Relaxed structures: Fd-3m Mg2GeO4(111) on P63/mmc WSe2(0001)

2 cells of Mg2GeO4(111) on 6 of WSe2(0001), with [1-10] along [1-100]; the film is strained by −1.7% and −1.7% in the plane and +1.0% along its normal. The learned potential PET-MAD placed the film on the substrate, for up to three pairs of terminations. DFT then relaxed up to 6 Å on each side of the interface, with the rest of the substrate held and the rest of the film rigid, and the same atoms of each slab alone.

The interface (16 Ge, 32 Mg, 64 O, 48 Se and 24 W atoms), relaxed in r2SCAN+rVV10:
184
Lattice="0 5.7146 0 -9.8979 0 0 0 0 57.6" pbc="T T F"
Se -8.242 0.946 6.865
Se -4.942 0.946 6.865
Se -1.643 0.946 6.865
Se -9.892 3.803 6.865
Se -6.592 3.803 6.865
Se -3.293 3.803 6.865
W -9.894 1.898 8.529
W -6.595 1.898 8.529
W -3.296 1.898 8.529
W -8.245 4.755 8.529
W -4.945 4.755 8.529
W -1.646 4.755 8.529
Se -8.245 0.945 10.189
Se -4.945 0.945 10.189
Se -1.646 0.945 10.189
Se -9.894 3.803 10.189
Se -6.595 3.803 10.189
Se -3.296 3.803 10.189
Se -6.599 1.905 13.505
Se -3.299 1.905 13.505
Se 0 1.905 13.505
Se -8.248 4.762 13.505
Se -4.949 4.762 13.505
Se -1.65 4.762 13.505
W -8.248 0.952 15.171
W -4.949 0.952 15.171
W -1.65 0.952 15.171
W -6.599 3.81 15.171
W -3.299 3.81 15.171
W 0 3.81 15.171
Se -6.599 1.905 16.838
Se -3.299 1.905 16.838
Se 0 1.905 16.838
Se -8.248 4.762 16.838
Se -4.949 4.762 16.838
Se -1.65 4.762 16.838
Se -8.248 0.952 20.047
Se -4.949 0.952 20.047
Se -1.65 0.952 20.047
Se -6.599 3.81 20.047
Se -3.299 3.81 20.047
Se 0 3.81 20.047
W -6.599 1.905 21.713
W -3.299 1.905 21.713
W 0 1.905 21.713
W -8.248 4.762 21.713
W -4.949 4.762 21.713
W -1.65 4.762 21.713
Se -8.248 0.952 23.379
Se -4.949 0.952 23.379
Se -1.65 0.952 23.379
Se -6.599 3.81 23.379
Se -3.299 3.81 23.379
Se 0 3.81 23.379
Se -5.009 2.975 26.744
Se -6.662 0.12 26.779
Se -3.352 0.123 26.755
Se -0.047 0.122 26.751
Se -8.301 2.978 26.751
Se -1.697 2.98 26.782
W -3.38 2.026 28.42
W -0.021 2.013 28.429
W -6.656 2.052 28.43
W -8.326 4.862 28.433
W -4.995 4.865 28.418
W -1.69 4.913 28.422
Se -6.662 0.123 30.061
Se -3.357 0.11 30.078
Se -0.04 0.129 30.116
Se -8.295 2.974 30.132
Se -5.017 2.981 30.108
Se -1.688 2.981 30.067
Mg -2.766 1.551 32.463
Mg -6.01 5.321 32.691
Mg -0.772 3.728 32.764
O -6.766 3.462 33.019
O -1.809 0.041 33.138
O -4.57 1.413 33.066
O -9.664 2.001 33.092
O -4.41 4.354 33.16
O -9.226 4.798 33.229
O -2.261 2.972 33.541
O -7.129 0.776 33.582
Ge -5.276 2.916 33.784
Ge -0.19 0.476 33.859
Mg -8.332 3.133 34.187
Mg -3.643 5.686 34.403
Ge -7.028 0.338 35.24
Ge -2.083 3.011 35.275
O -0.359 0.325 35.636
O -5.317 2.999 35.582
O -5.312 0.178 35.691
O -2.911 1.523 35.695
O -0.391 3.132 35.678
O -7.8 4.531 35.692
O -7.865 1.788 35.79
O -2.879 4.488 35.781
Mg -9.45 4.541 36.842
Mg -2.039 0.215 36.909
Mg -4.528 1.622 36.881
Mg -9.476 1.718 36.904
Mg -7 3.13 36.902
Mg -4.531 4.503 36.905
O -8.634 0.236 38.098
O -3.697 0.238 38.106
O -6.161 1.688 38.106
O -1.224 1.659 38.102
O -8.646 3.095 38.106
O -3.685 3.094 38.098
O -6.173 4.517 38.102
O -1.212 4.545 38.106
Ge -6.984 0.245 38.719
Ge -2.035 3.103 38.719
Mg -0.39 0.241 39.302
Mg -5.339 3.099 39.302
Ge -3.695 0.239 39.885
Ge -8.643 3.096 39.885
O -6.982 0.246 40.498
O -2.044 0.249 40.507
O -9.466 1.653 40.497
O -4.507 1.681 40.502
O -6.993 3.106 40.507
O -2.033 3.103 40.498
O -9.456 4.538 40.502
O -4.517 4.511 40.497
Mg -8.639 0.242 41.699
Mg -6.165 1.671 41.699
Mg -1.214 1.671 41.698
Mg -3.69 3.099 41.699
Mg -6.163 4.528 41.698
Mg -1.216 4.528 41.699
O -5.335 0.236 42.891
O -0.398 0.238 42.899
O -7.822 1.659 42.895
O -2.862 1.688 42.899
O -5.347 3.095 42.899
O -0.386 3.094 42.891
O -7.811 4.545 42.899
O -2.873 4.517 42.895
Ge -3.684 0.245 43.512
Ge -8.633 3.103 43.512
Mg -6.989 0.241 44.095
Mg -2.04 3.099 44.095
Ge -0.395 0.239 44.678
Ge -5.344 3.096 44.678
O -8.643 0.249 45.3
O -3.682 0.246 45.291
O -6.167 1.653 45.29
O -1.208 1.681 45.295
O -8.631 3.103 45.291
O -3.694 3.106 45.3
O -6.157 4.538 45.295
O -1.218 4.511 45.29
Mg -5.333 0.265 46.496
Mg -7.801 1.647 46.482
Mg -0.391 3.083 46.513
Mg -7.807 4.491 46.512
Mg -2.849 4.582 46.499
Mg -2.876 1.693 46.55
O -9.431 1.655 47.646
O -4.459 4.636 47.62
O -2.028 0.289 47.708
O -4.532 1.674 47.679
O -7.011 3.045 47.654
O -9.421 4.404 47.731
O -7.012 0.142 47.797
O -2.067 3.19 47.764
Ge -5.312 3.183 48.149
Ge -0.343 0.185 48.15
Mg -8.547 2.833 48.989
Mg -3.979 0.279 49.165
Ge -2.264 3.342 49.541
Ge -7.04 0.037 49.601
O -5.279 3.581 49.807
O -0.191 0.178 49.895
O -3.157 1.955 50.126
O -7.82 1.514 50.239
O -5.517 0.486 50.342
O -0.694 2.878 50.345
O -7.811 4.297 50.291
O -2.672 4.883 50.258
Mg -1.716 0.908 50.63
Mg -6.13 2.278 50.782
Mg -9.599 4.395 50.849

The strained slab of Fd-3m Mg2GeO4(111) alone (16 Ge, 32 Mg and 64 O atoms), relaxed in r2SCAN+rVV10:
112
Lattice="0 5.7146 0 -9.8979 0 0 0 0 32" pbc="T T F"
Mg -2.928 1.837 6.894
Mg -0.531 3.544 6.894
Mg -6.172 5.242 6.951
O -1.96 0.318 7.426
O -4.674 1.477 7.379
O -9.598 1.954 7.438
O -6.925 3.469 7.378
O -4.536 4.336 7.432
O -9.331 4.837 7.542
O -2.149 3.273 7.736
O -7.138 0.778 7.88
Ge -5.431 2.931 8.112
Ge -0.328 0.486 8.153
Mg -8.434 3.186 8.608
Mg -3.722 5.712 8.614
Ge -7.053 0.385 9.54
Ge -2.067 3.153 9.501
O -0.415 0.378 9.937
O -2.925 1.672 9.904
O -5.38 3.073 9.9
O -5.33 0.252 9.985
O -0.386 3.202 9.962
O -7.839 4.597 10.017
O -2.911 4.59 10.036
O -7.886 1.835 10.097
Mg -2.079 0.32 11.169
Mg -4.547 1.706 11.152
Mg -9.506 1.781 11.197
Mg -7.031 3.195 11.21
Mg -9.486 4.618 11.155
Mg -4.557 4.58 11.19
O -8.665 0.316 12.384
O -3.728 0.317 12.392
O -1.255 1.738 12.388
O -6.192 1.767 12.392
O -8.677 3.175 12.392
O -3.717 3.173 12.384
O -6.204 4.596 12.388
O -1.244 4.624 12.392
Ge -7.015 0.325 13.005
Ge -2.066 3.182 13.005
Mg -0.421 0.321 13.588
Mg -5.37 3.178 13.588
Ge -3.726 0.318 14.171
Ge -8.675 3.175 14.171
O -7.013 0.325 14.784
O -2.075 0.328 14.793
O -9.497 1.733 14.783
O -4.538 1.76 14.787
O -7.024 3.185 14.793
O -2.064 3.182 14.784
O -9.487 4.618 14.787
O -4.548 4.59 14.783
Mg -8.67 0.321 15.985
Mg -6.196 1.75 15.985
Mg -1.246 1.75 15.984
Mg -3.721 3.178 15.985
Mg -6.194 4.607 15.984
Mg -1.247 4.607 15.985
O -5.366 0.316 17.177
O -0.429 0.317 17.185
O -7.854 1.738 17.181
O -2.893 1.767 17.185
O -5.378 3.175 17.185
O -0.417 3.173 17.177
O -7.842 4.624 17.185
O -2.905 4.596 17.181
Ge -3.716 0.325 17.798
Ge -8.664 3.182 17.798
Mg -7.02 0.321 18.381
Mg -2.071 3.178 18.381
Ge -0.426 0.318 18.964
Ge -5.375 3.175 18.964
O -8.674 0.328 19.586
O -3.713 0.325 19.577
O -6.198 1.733 19.576
O -1.239 1.76 19.581
O -8.662 3.182 19.577
O -3.725 3.185 19.586
O -6.188 4.618 19.581
O -1.249 4.59 19.576
Mg -5.364 0.344 20.782
Mg -7.832 1.726 20.768
Mg -2.907 1.772 20.836
Mg -0.423 3.162 20.799
Mg -7.838 4.571 20.798
Mg -2.88 4.661 20.785
O -9.462 1.734 21.932
O -7.042 3.124 21.941
O -4.491 4.715 21.906
O -2.059 0.368 21.994
O -4.563 1.754 21.965
O -9.452 4.484 22.017
O -7.043 0.222 22.083
O -2.098 3.269 22.05
Ge -0.374 0.265 22.436
Ge -5.343 3.263 22.435
Mg -8.579 2.912 23.275
Mg -4.01 0.359 23.451
Ge -2.295 3.421 23.827
Ge -7.071 0.117 23.887
O -5.31 3.661 24.093
O -0.222 0.258 24.181
O -3.188 2.034 24.412
O -7.852 1.593 24.525
O -2.704 4.962 24.544
O -5.549 0.566 24.628
O -0.726 2.957 24.631
O -7.842 4.376 24.577
Mg -1.747 0.987 24.915
Mg -6.162 2.357 25.067
Mg -9.63 4.474 25.135

The strained slab of Fd-3m Mg2GeO4(111) alone (16 Ge, 32 Mg and 64 O atoms), relaxed in r2SCAN+rVV10:
112
Lattice="0 5.7146 0 -9.8979 0 0 0 0 33.6" pbc="T T F"
O -8.185 2.965 7.192
O -0.103 0.11 7.326
O -4.779 2.964 7.376
Mg -9.023 1.555 8.134
Mg -9.023 4.378 8.13
Mg -6.582 2.965 8.176
Mg -1.483 0.108 8.525
Mg -4.115 1.632 8.494
Mg -4.114 4.297 8.494
O -8.184 0.107 9.428
O -3.255 0.107 9.426
O -5.756 1.508 9.526
O -5.756 4.421 9.527
O -0.769 1.571 9.582
O -3.203 2.964 9.636
O -0.769 4.358 9.58
O -8.182 2.963 9.698
Ge -6.61 0.107 10.172
Ge -1.55 2.965 10.266
Mg -9.749 0.107 10.715
Mg -5.008 2.965 10.757
Ge -3.26 0.107 11.322
Ge -8.209 2.965 11.406
O -1.607 0.107 11.908
O -4.091 1.539 11.918
O -4.09 4.391 11.92
O -6.564 0.107 11.954
O -9.043 1.512 12.01
O -6.536 2.964 12.034
O -1.607 2.964 12.029
O -9.043 4.418 12.008
Mg -8.207 0.107 13.179
Mg -5.732 1.535 13.179
Mg -0.784 1.536 13.179
Mg -3.258 2.964 13.179
Mg -5.733 4.393 13.179
Mg -0.783 4.393 13.179
O -9.864 0.111 14.38
O -4.903 0.113 14.371
O -7.379 1.519 14.38
O -2.442 1.547 14.376
O -9.852 2.97 14.371
O -4.915 2.968 14.38
O -7.391 4.404 14.376
O -2.43 4.376 14.38
Ge -3.252 0.104 14.992
Ge -8.201 2.961 14.992
Mg -6.557 0.107 15.576
Mg -1.608 2.965 15.576
Ge -9.861 0.11 16.159
Ge -4.912 2.967 16.159
O -8.211 0.1 16.781
O -3.251 0.103 16.772
O -5.725 1.525 16.775
O -0.786 1.553 16.771
O -8.2 2.96 16.772
O -3.262 2.957 16.781
O -5.735 4.41 16.771
O -0.776 4.382 16.775
Mg -4.908 0.107 17.972
Mg -7.382 1.536 17.972
Mg -2.432 1.535 17.972
Mg -9.857 2.964 17.972
Mg -7.381 4.393 17.972
Mg -2.433 4.393 17.972
O -6.565 0.111 19.172
O -1.604 0.113 19.164
O -9.04 1.547 19.169
O -4.08 1.519 19.173
O -6.553 2.97 19.164
O -1.616 2.968 19.172
O -9.029 4.376 19.173
O -4.091 4.404 19.169
Ge -9.851 0.104 19.785
Ge -4.902 2.961 19.785
Mg -3.258 0.107 20.369
Mg -8.207 2.965 20.369
Ge -6.562 0.11 20.952
Ge -1.613 2.967 20.952
O -9.88 0.134 21.548
O -7.412 1.534 21.55
O -2.475 1.56 21.542
O -7.344 4.367 21.533
O -4.911 0.065 21.578
O -4.909 2.909 21.585
O -9.868 3.042 21.575
O -2.42 4.386 21.595
Mg -1.634 0.187 22.657
Mg -8.93 4.496 22.65
Mg -9.091 1.628 22.757
Mg -6.561 2.881 22.823
Mg -4.102 4.293 22.82
Mg -4.12 1.463 22.893
O -8.281 3.095 23.844
O -3.194 5.697 23.822
O -8.358 0.214 23.859
O -0.786 1.43 23.899
O -5.774 1.364 24.051
O -5.793 4.303 24.079
O -3.286 2.797 24.247
Ge -6.762 5.708 24.614
Ge -1.63 2.498 25.038
O -1.265 4.332 25.233
Mg -9.646 0.369 25.513
Mg -5.019 3.04 25.528
Ge -2.813 5.333 25.511
Ge -8.122 3.125 25.652
O -7.842 4.923 25.996
O -9.634 2.322 26.099
O -2.054 1.108 26.169
O -6.745 2.299 26.233
O -4.005 4.526 26.391

The interface (16 Ge, 32 Mg, 64 O, 48 Se and 24 W atoms), relaxed in r2SCAN+rVV10:
184
Lattice="0 5.7146 0 -9.8979 0 0 0 0 60.48" pbc="T T F"
Se -8.242 0.946 7.707
Se -4.942 0.946 7.707
Se -1.643 0.946 7.707
Se -9.892 3.803 7.707
Se -6.592 3.803 7.707
Se -3.293 3.803 7.707
W -9.894 1.898 9.37
W -6.595 1.898 9.37
W -3.296 1.898 9.37
W -8.245 4.755 9.37
W -4.945 4.755 9.37
W -1.646 4.755 9.37
Se -8.245 0.945 11.031
Se -4.945 0.945 11.031
Se -1.646 0.945 11.031
Se -9.894 3.803 11.031
Se -6.595 3.803 11.031
Se -3.296 3.803 11.031
Se -6.599 1.905 14.347
Se -3.299 1.905 14.347
Se 0 1.905 14.347
Se -8.248 4.762 14.347
Se -4.949 4.762 14.347
Se -1.65 4.762 14.347
W -8.248 0.952 16.013
W -4.949 0.952 16.013
W -1.65 0.952 16.013
W -6.599 3.81 16.013
W -3.299 3.81 16.013
W 0 3.81 16.013
Se -6.599 1.905 17.679
Se -3.299 1.905 17.679
Se 0 1.905 17.679
Se -8.248 4.762 17.679
Se -4.949 4.762 17.679
Se -1.65 4.762 17.679
Se -8.248 0.952 20.888
Se -4.949 0.952 20.888
Se -1.65 0.952 20.888
Se -6.599 3.81 20.888
Se -3.299 3.81 20.888
Se 0 3.81 20.888
W -6.599 1.905 22.554
W -3.299 1.905 22.554
W 0 1.905 22.554
W -8.248 4.762 22.554
W -4.949 4.762 22.554
W -1.65 4.762 22.554
Se -8.248 0.952 24.221
Se -4.949 0.952 24.221
Se -1.65 0.952 24.221
Se -6.599 3.81 24.221
Se -3.299 3.81 24.221
Se 0 3.81 24.221
Se -9.798 1.97 27.486
Se -6.506 1.968 27.504
Se -3.213 1.967 27.491
Se -8.153 4.831 27.496
Se -4.86 4.829 27.497
Se -1.562 4.825 27.485
W -1.553 1.02 29.148
W -8.158 1.02 29.169
W -4.855 1.016 29.171
W -9.809 3.876 29.152
W -6.506 3.875 29.164
W -3.207 3.873 29.158
Se -9.81 1.98 30.819
Se -6.507 1.974 30.84
Se -3.191 1.965 30.818
Se -8.163 4.821 30.823
Se -4.853 4.822 30.826
Se -1.557 4.835 30.817
O -9.53 0.518 33.677
O -4.313 2.712 33.729
O -6.512 5.527 33.73
O -1.417 3.282 33.86
O -3.495 5.46 33.927
Mg -5.991 3.622 34.337
Ge -3.093 3.751 34.34
Ge -8.092 5.701 34.413
Mg -1.377 0.802 34.588
O -8.335 3.832 34.887
Ge -4.597 0.617 35.231
Ge -0.189 3.56 35.161
O -5.591 2.042 35.841
O -0.691 5.05 35.944
O -0.518 2.084 36.026
O -5.428 4.866 35.968
O -7.95 0.58 36.108
O -3.017 0.844 36.058
O -2.985 3.602 36.112
Mg -4.65 3.454 37.15
Mg -9.615 0.643 37.176
Mg -7.062 1.995 37.175
Mg -2.149 2.155 37.226
Mg -6.992 4.986 37.248
Mg -2.242 5.062 37.217
O -6.274 0.668 38.431
O -1.333 0.702 38.418
O -8.735 2.105 38.35
O -3.823 2.117 38.421
O -6.305 3.488 38.372
O -1.339 3.574 38.41
O -8.727 4.925 38.354
O -3.84 4.938 38.422
Ge -4.615 0.672 39.027
Ge -9.583 3.521 39.004
Mg -7.94 0.669 39.595
Mg -2.991 3.527 39.595
Ge -1.347 0.672 40.178
Ge -6.295 3.53 40.178
O -9.594 0.662 40.8
O -4.634 0.665 40.791
O -7.108 2.087 40.795
O -2.169 2.115 40.79
O -9.583 3.522 40.791
O -4.645 3.519 40.8
O -2.159 4.944 40.795
O -7.118 4.972 40.79
Mg -6.291 0.669 41.992
Mg -8.766 2.098 41.992
Mg -3.815 2.097 41.991
Mg -1.342 3.526 41.992
Mg -8.764 4.955 41.991
Mg -3.817 4.955 41.992
O -7.948 0.673 43.192
O -2.987 0.675 43.184
O -5.463 2.081 43.192
O -0.526 2.109 43.188
O -7.936 3.532 43.184
O -2.999 3.53 43.192
O -0.514 4.938 43.192
O -5.475 4.966 43.188
Ge -1.336 0.666 43.805
Ge -6.285 3.523 43.805
Mg -4.641 0.669 44.388
Mg -9.59 3.527 44.388
Ge -7.945 0.672 44.971
Ge -2.996 3.53 44.971
O -6.295 0.662 45.593
O -1.334 0.665 45.584
O -8.768 2.115 45.583
O -3.809 2.087 45.587
O -6.283 3.522 45.584
O -1.346 3.519 45.593
O -8.758 4.944 45.587
O -3.819 4.972 45.583
Mg -2.991 0.669 46.785
Mg -5.466 2.098 46.785
Mg -0.516 2.097 46.784
Mg -7.941 3.526 46.785
Mg -5.465 4.955 46.784
Mg -0.517 4.955 46.785
O -9.591 3.526 47.938
O -4.66 3.526 47.93
O -4.635 0.669 48.01
O -7.108 2.099 48.039
O -2.156 2.075 47.955
O -7.107 4.952 48.041
O -2.158 4.977 47.953
O -9.591 0.669 48.052
Ge -7.939 0.668 48.639
Ge -2.989 3.526 48.561
Mg -1.444 0.669 49.244
Mg -6.196 3.525 49.203
Ge -9.652 3.525 49.701
Ge -4.587 0.667 49.794
O -7.997 3.526 50.324
O -3.015 3.529 50.271
O -5.439 2.073 50.43
O -0.538 2.132 50.38
O -0.537 4.921 50.376
O -5.44 4.977 50.433
O -7.946 0.669 50.54
O -3.01 0.669 50.531
Mg -9.717 0.667 51.435
Mg -7.083 2.194 51.461
Mg -7.085 4.858 51.463
Mg -2.177 2.11 51.82
Mg -4.613 3.524 51.767
Mg -2.175 4.933 51.81
O -1.204 0.663 52.628
O -6.416 3.524 52.583
O -3.018 3.522 52.754

The strained slab of Fd-3m Mg2GeO4(111) alone (16 Ge, 32 Mg and 64 O atoms), relaxed in r2SCAN+rVV10:
112
Lattice="0 5.7146 0 -9.8979 0 0 0 0 33.6" pbc="T T F"
O -6.517 0.059 7.344
O -9.527 0.644 7.256
O -3.534 1.775 7.438
O -1.363 3.729 7.439
O -4.122 4.691 7.488
Ge -8.101 0.146 8.021
Ge -3.045 3.398 7.975
Mg -5.955 3.954 8.015
Mg -1.353 0.662 8.195
O -8.284 3.949 8.447
Ge -4.55 0.662 8.699
Ge -0.13 3.612 8.744
O -5.502 2.221 9.277
O -0.551 2.103 9.521
O -2.962 0.605 9.578
O -0.582 5.056 9.629
O -7.942 0.686 9.719
O -2.961 3.487 9.734
O -5.466 5.046 9.66
Mg -6.96 2.041 10.724
Mg -4.637 3.561 10.742
Mg -9.594 0.717 10.782
Mg -2.178 2.047 10.795
Mg -2.174 4.967 10.816
Mg -7.024 5.037 10.861
O -8.697 2.143 11.924
O -6.26 0.712 12.027
O -1.318 0.68 12.004
O -3.823 2.117 11.977
O -6.285 3.53 11.957
O -1.322 3.516 11.995
O -3.801 4.946 12.021
O -8.725 4.958 11.958
Ge -4.599 0.676 12.609
Ge -9.566 3.535 12.589
Mg -7.923 0.678 13.18
Mg -2.974 3.535 13.18
Ge -1.329 0.681 13.763
Ge -6.278 3.538 13.763
O -9.577 0.671 14.385
O -4.617 0.674 14.376
O -7.091 2.096 14.38
O -2.152 2.123 14.375
O -9.566 3.531 14.376
O -4.628 3.528 14.385
O -7.101 4.981 14.375
O -2.142 4.953 14.38
Mg -6.274 0.678 15.577
Mg -8.748 2.106 15.577
Mg -3.798 2.106 15.576
Mg -1.325 3.535 15.577
Mg -8.747 4.963 15.576
Mg -3.799 4.964 15.577
O -7.931 0.682 16.777
O -2.97 0.683 16.769
O -5.446 2.09 16.777
O -0.508 2.118 16.773
O -7.919 3.541 16.769
O -2.982 3.539 16.777
O -0.497 4.947 16.777
O -5.457 4.975 16.773
Ge -1.319 0.674 17.39
Ge -6.268 3.532 17.39
Mg -4.624 0.678 17.973
Mg -9.573 3.535 17.973
Ge -7.928 0.681 18.556
Ge -2.979 3.538 18.556
O -6.278 0.671 19.178
O -1.317 0.674 19.169
O -8.75 2.123 19.168
O -3.791 2.096 19.172
O -6.266 3.531 19.169
O -1.329 3.528 19.178
O -8.74 4.953 19.172
O -3.801 4.981 19.168
Mg -2.974 0.678 20.37
Mg -5.449 2.106 20.37
Mg -0.499 2.106 20.369
Mg -7.923 3.535 20.37
Mg -5.448 4.963 20.369
Mg -0.5 4.964 20.37
O -2.139 2.084 21.54
O -9.574 3.535 21.523
O -4.643 3.535 21.515
O -2.14 4.986 21.538
O -9.573 0.678 21.637
O -4.618 0.678 21.595
O -7.091 2.108 21.624
O -7.09 4.96 21.626
Ge -2.972 3.534 22.146
Ge -7.921 0.677 22.224
Mg -1.427 0.677 22.829
Mg -6.179 3.534 22.788
Ge -9.635 3.534 23.286
Ge -4.57 0.676 23.379
O -7.98 3.535 23.909
O -2.998 3.538 23.856
O -5.422 2.081 24.015
O -0.521 2.14 23.965
O -0.519 4.929 23.961
O -5.423 4.986 24.018
O -7.929 0.677 24.125
O -2.993 0.678 24.116
Mg -9.7 0.676 25.02
Mg -7.066 2.203 25.046
Mg -7.068 4.867 25.048
Mg -2.159 2.119 25.405
Mg -4.596 3.533 25.352
Mg -2.157 4.942 25.395
O -1.187 0.672 26.213
O -6.398 3.533 26.169
O -3.001 3.531 26.339
